Relaxed surfaces of IrFe3Ba2As4 (C222)

Miller indices refer to the conventional cell with roughly a = 5.6 Å, b = 12.4 Å, c = 5.6 Å. A slab's termination, or an adsorbate's site, needn't be the most stable one. Unless it was free, the lattice is the bulk crystal's, which may come from another functional.

A (010) slab (12 As, 6 Ba, 9 Fe and 3 Ir atoms), relaxed in PBEsol:
30
Lattice="5.5757 0 0 0 5.5785 0 0 0 34.487" pbc="T T F"
Ba 4.227 1.44 8.279
As 1.447 1.314 9.748
As 4.103 4.237 9.748
Fe 2.777 2.787 11.025
Ir 5.574 2.787 11.018
Fe 2.782 5.572 11.028
Fe 5.574 5.567 11.028
As 1.454 4.238 12.249
As 4.117 1.336 12.257
Ba 1.356 1.394 14.133
Ba 4.218 4.185 14.134
As 4.118 1.455 16.004
As 1.458 4.127 16.002
Ir 0 0.001 17.244
Fe 2.788 0.001 17.244
Fe 0 2.791 17.244
Fe 2.788 2.792 17.244
As 1.458 1.455 18.483
As 4.118 4.127 18.485
Ba 4.219 1.394 20.354
Ba 1.358 4.185 20.353
As 1.458 1.336 22.23
As 4.121 4.238 22.238
Ir 0.002 2.787 23.469
Fe 2.799 2.787 23.462
Fe 0.002 5.567 23.459
Fe 2.793 5.572 23.459
As 4.129 1.314 24.739
As 1.473 4.237 24.74
Ba 1.349 1.44 26.208

A (010) slab (12 As, 6 Ba, 9 Fe and 3 Ir atoms), relaxed in PBEsol with the first 14 atoms held:
30
Lattice="5.5757 0 0 0 5.5785 0 0 0 32.6119" pbc="T T F"
Ba 4.22 1.395 12.254
Ba 1.356 4.184 12.254
As 1.458 1.336 14.129
As 4.118 4.243 14.129
Fe 0 0 15.368
Fe 2.788 0 15.368
Ir 0 2.789 15.368
Fe 2.788 2.789 15.368
As 4.118 1.336 16.608
As 1.458 4.243 16.608
Ba 1.356 1.395 18.483
Ba 4.22 4.184 18.483
As 4.118 1.453 20.358
As 1.458 4.125 20.358
As 4.128 1.45 7.963
As 1.448 4.129 7.963
Ir 0 0 9.208
Fe 2.788 0 9.194
Fe 0 2.789 9.198
Fe 2.788 2.789 9.194
As 1.459 1.452 10.424
As 4.117 4.126 10.424
Ir 0 0 21.599
Fe 2.788 0 21.594
Fe 0 2.789 21.593
Fe 2.788 2.789 21.595
As 1.457 1.458 22.859
As 4.118 4.12 22.859
Ba 4.206 1.37 24.395
Ba 1.369 4.208 24.395

A (131) slab (16 As, 8 Ba, 12 Fe and 4 Ir atoms), relaxed in PBEsol with the first 20 atoms held:
40
Lattice="7.8872 0 0 -1.9689 8.5903 0 0 0 25.8086" pbc="T T F"
Ir 0 0 10.76
Fe 3.944 0 10.76
As 1.97 6.393 11.273
As 5.921 6.274 11.399
Ba 0.028 3.598 11.494
Ba 3.918 3.635 11.455
As 2.058 0.896 11.616
As 5.829 0.901 11.611
Fe 0.002 7.232 12.189
Fe 3.946 7.232 12.189
Ir 1.973 5.875 13.619
Fe 5.916 5.875 13.619
As 5.912 3.678 14.133
Ba -0.028 0.919 14.315
As 1.975 3.558 14.258
Ba 3.97 0.882 14.354
As -0.086 6.776 14.47
As 4.031 6.771 14.475
Fe 0 4.517 15.049
Fe 3.944 4.517 15.049
As -0.009 0.319 8.341
As 3.947 0.335 8.479
Ir 3.94 2.752 8.45
As 6.066 3.643 8.483
As 1.823 3.672 8.47
Ba -0.008 6.408 8.679
Ba 3.951 6.368 8.663
Fe 0.01 2.473 8.848
Fe 1.986 1.33 9.353
Fe 5.901 1.327 9.354
Fe 1.974 3.038 16.461
Ir 5.912 3.202 16.47
Ba 1.974 6.711 17.069
Fe 0.035 1.857 17.213
Fe 3.908 1.853 17.225
Ba 5.916 6.616 17.18
As 1.967 0.786 17.334
As 5.919 0.857 17.338
As 0.118 4.149 17.354
As 3.825 4.149 17.357
